Relaxed structures: P3121 BeF2(10-11) on Pm-3m RbCaF3(110)

2 cells of BeF2(10-11) on 2 of RbCaF3(110), with [1-210] along [001]; the film is strained by −3.0% and −3.8% in the plane and +1.6% along its normal. The learned potential PET-MAD placed the film on the substrate, for up to three pairs of terminations. DFT then relaxed up to 6 Å on each side of the interface, with the rest of the substrate held and the rest of the film rigid, and the same atoms of each slab alone.

The interface (36 Be, 12 Ca, 108 F and 12 Rb atoms), relaxed in r2SCAN+rVV10:
168
Lattice="4.4376 0 0 0 12.5516 0 0 0 50.4" pbc="T T F"
F 2.221 1.978 6.751
F 2.221 8.254 6.751
F 0.004 5.999 7.65
F 0.004 12.275 7.65
Ca 2.224 0.092 7.774
Ca 2.224 6.368 7.774
Rb 0.003 3.101 7.857
Rb 0.003 9.377 7.857
F 2.219 4.557 9.138
F 2.219 10.833 9.138
F 2.213 1.299 9.585
F 2.213 7.575 9.585
Ca 2.221 3.124 10.874
F 0.001 3.17 10.896
F 0.001 9.446 10.896
Ca 2.221 9.4 10.874
Rb 0.001 6.248 10.968
Rb 0.001 12.524 10.968
F 2.219 1.569 12.466
F 2.219 4.707 12.466
F 2.219 7.845 12.466
F 2.219 10.983 12.466
F 0 0 14.035
Ca 2.219 0 14.035
Rb 0 3.138 14.035
F 0 6.276 14.035
Ca 2.219 6.276 14.035
Rb 0 9.414 14.035
F 2.219 1.569 15.604
F 2.219 4.707 15.604
F 2.219 7.845 15.604
F 2.219 10.983 15.604
Rb 0 0 17.173
F 0 3.138 17.173
Ca 2.219 3.138 17.173
Rb 0 6.276 17.173
F 0 9.414 17.173
Ca 2.219 9.414 17.173
F 2.219 1.569 18.742
F 2.219 4.707 18.742
F 2.219 7.845 18.742
F 2.219 10.983 18.742
F 4.402 6.295 20.246
F 0.044 0.028 20.267
Rb 4.398 3.137 20.307
Ca 2.18 6.271 20.293
Rb 0.062 9.426 20.316
Ca 2.266 12.543 20.306
F 2.117 4.623 21.802
F 2.346 10.869 21.788
F 2.215 1.5 21.978
F 2.221 7.76 21.974
Rb 4.247 6.193 23.118
F 4.301 3.216 23.191
F 0.171 9.514 23.199
Rb 0.195 12.471 23.157
Ca 2.088 3.146 23.501
Ca 2.389 9.382 23.508
F 2.597 11.368 24.609
F 1.688 5.133 24.681
F 1.415 1.66 25.123
F 3.266 7.813 25.088
Be 3.075 11.65 26.027
F 3.904 0.387 26.073
Be 1.232 5.352 26.12
F 3.864 2.815 26.171
F 1.643 9.205 26.169
Be 0.421 1.608 26.262
F 4.129 5.233 26.379
Be 2.56 7.924 26.415
F 4.027 10.52 26.541
F 1.612 6.728 26.677
F 1.889 4.186 26.904
F 1.83 11.631 26.933
Be 3.417 4.007 27.025
Be 1.021 10.315 27.058
F 1.062 1.602 27.674
F 3.377 8.087 27.735
F 3.671 3.815 28.526
F 1.139 9.869 28.517
Be 1.053 1.516 29.215
Be 3.267 7.83 29.27
F 1.703 5.17 29.389
F 3.877 11.434 29.385
F 1.836 0.267 29.692
Be 2.632 3.974 29.678
F 4.061 6.555 29.661
F 4.063 1.355 29.775
F 1.708 2.753 29.836
F 1.825 7.622 29.757
Be 0.298 10.205 29.759
F 3.8 9.031 30.068
Be 3.285 0.074 30.158
Be 1.07 6.339 30.15
F 3.4 4.188 30.99
F 1.181 10.464 30.99
F 1.184 6.073 31.676
F 3.402 12.349 31.676
Be 3.275 3.935 32.513
Be 1.056 10.211 32.513
F 1.628 1.246 32.587
F 3.847 7.522 32.587
Be 2.539 0.053 32.929
F 4.045 2.656 32.896
Be 0.32 6.329 32.929
F 1.826 8.932 32.896
F 1.826 3.724 32.966
F 4.045 10 32.966
Be 1.057 2.445 33.347
F 3.84 5.14 33.267
Be 3.276 8.721 33.347
F 1.621 11.416 33.267
F 3.4 0.303 34.183
F 1.181 6.578 34.183
F 1.184 2.187 34.869
F 3.402 8.463 34.869
Be 3.275 0.049 35.706
Be 1.056 6.325 35.706
F 3.847 3.636 35.78
F 1.628 9.912 35.78
Be 0.32 2.443 36.122
F 1.826 5.046 36.089
Be 2.539 8.719 36.122
F 4.045 11.322 36.089
F 4.045 6.115 36.159
F 1.826 12.39 36.159
F 3.84 1.255 36.46
Be 3.276 4.835 36.54
F 1.621 7.53 36.46
Be 1.057 11.111 36.54
F 1.181 2.693 37.376
F 3.4 8.969 37.376
F 3.402 4.578 38.062
F 1.184 10.854 38.062
Be 1.04 2.431 38.894
F 1.578 6.013 38.874
Be 3.259 8.706 38.894
F 3.797 12.289 38.874
F 1.804 1.158 39.286
F 4.026 2.216 39.345
Be 2.504 4.86 39.285
F 4.023 7.434 39.286
F 1.807 8.491 39.345
Be 0.285 11.136 39.285
Be 3.263 0.912 39.715
F 1.602 3.647 39.672
Be 1.044 7.188 39.715
F 3.821 9.923 39.672
F 3.325 5.186 40.548
F 1.106 11.461 40.548
F 3.448 0.56 41.187
F 1.229 6.836 41.187
F 4.138 3.49 42.122
Be 3.361 4.853 42.058
F 1.919 9.766 42.122
Be 1.142 11.128 42.058
F 1.706 1.95 42.172
F 3.924 8.226 42.172
Be 1.119 3.248 42.412
Be 3.338 9.523 42.412
Be 2.785 0.832 42.611
F 1.965 4.456 42.631
Be 0.566 7.108 42.611
F 4.184 10.731 42.631
F 4.069 5.873 42.896
F 1.851 12.149 42.896
F 3.707 1.245 43.634
F 1.488 7.52 43.634

The strained slab of P3121 BeF2(10-11) alone (36 Be and 72 F atoms), relaxed in r2SCAN+rVV10:
108
Lattice="4.4376 0 0 0 12.5516 0 0 0 32" pbc="T T F"
F 1.501 1.223 6.919
F 3.721 7.498 6.918
F 4.067 2.882 7.635
F 1.848 9.156 7.636
Be 0.571 1.649 7.923
F 1.958 4.307 7.908
Be 2.791 7.924 7.923
F 4.177 10.582 7.91
Be 1.116 5.521 8.114
Be 3.335 11.796 8.116
F 3.929 0.535 8.377
F 4.142 5.266 8.421
F 1.709 6.811 8.375
F 1.923 11.541 8.423
Be 3.36 3.906 8.471
Be 1.142 10.18 8.472
F 1.227 1.939 9.35
F 3.446 8.215 9.35
F 3.321 3.563 9.979
F 1.103 9.838 9.98
Be 1.039 1.575 10.819
F 1.61 5.119 10.849
Be 3.258 7.851 10.819
F 3.829 11.394 10.849
F 1.801 0.268 11.19
F 4.02 1.326 11.247
Be 2.503 3.9 11.239
F 4.02 6.544 11.19
F 1.801 7.602 11.247
Be 0.284 10.176 11.24
Be 3.255 0.051 11.632
Be 1.036 6.327 11.632
F 1.575 2.75 11.66
F 3.794 9.026 11.66
F 3.4 4.181 12.464
F 1.181 10.457 12.464
F 1.183 6.066 13.149
F 3.402 12.342 13.149
Be 3.275 3.928 13.986
Be 1.056 10.204 13.986
F 1.627 1.239 14.06
F 3.846 7.515 14.06
Be 2.538 0.046 14.402
F 4.044 2.649 14.369
F 1.825 3.717 14.44
Be 0.32 6.322 14.402
F 1.825 8.925 14.369
F 4.044 9.993 14.44
F 3.839 5.133 14.741
F 1.62 11.409 14.741
Be 1.057 2.438 14.821
Be 3.276 8.714 14.821
F 3.4 0.296 15.657
F 1.181 6.571 15.657
F 1.183 2.181 16.343
F 3.402 8.456 16.343
Be 3.275 0.043 17.179
Be 1.056 6.318 17.179
F 3.846 3.629 17.253
F 1.627 9.905 17.253
Be 0.32 2.436 17.595
F 1.825 5.04 17.562
F 4.044 6.108 17.633
Be 2.538 8.712 17.595
F 4.044 11.315 17.562
F 1.825 12.384 17.633
F 3.839 1.248 17.934
F 1.62 7.524 17.934
Be 3.276 4.829 18.014
Be 1.057 11.104 18.014
F 1.181 2.686 18.85
F 3.4 8.962 18.85
F 3.402 4.571 19.535
F 1.183 10.847 19.535
F 1.578 6.007 20.348
F 3.797 12.282 20.348
Be 1.04 2.424 20.367
Be 3.258 8.7 20.367
F 1.804 1.151 20.76
F 4.026 2.209 20.819
Be 2.503 4.853 20.759
F 4.023 7.427 20.76
F 1.807 8.485 20.819
Be 0.284 11.129 20.759
F 1.602 3.641 21.146
F 3.821 9.916 21.146
Be 3.262 0.905 21.188
Be 1.044 7.181 21.188
F 3.324 5.179 22.021
F 1.106 11.455 22.021
F 3.448 0.554 22.66
F 1.229 6.829 22.66
Be 3.36 4.846 23.531
Be 1.142 11.121 23.531
F 1.705 1.943 23.646
F 4.137 3.483 23.596
F 3.924 8.219 23.646
F 1.918 9.759 23.596
Be 1.119 3.241 23.886
Be 3.337 9.517 23.886
Be 2.785 0.825 24.085
F 1.965 4.449 24.104
Be 0.566 7.101 24.085
F 4.184 10.725 24.104
F 4.069 5.866 24.37
F 1.85 12.142 24.37
F 3.707 1.238 25.108
F 1.488 7.514 25.108
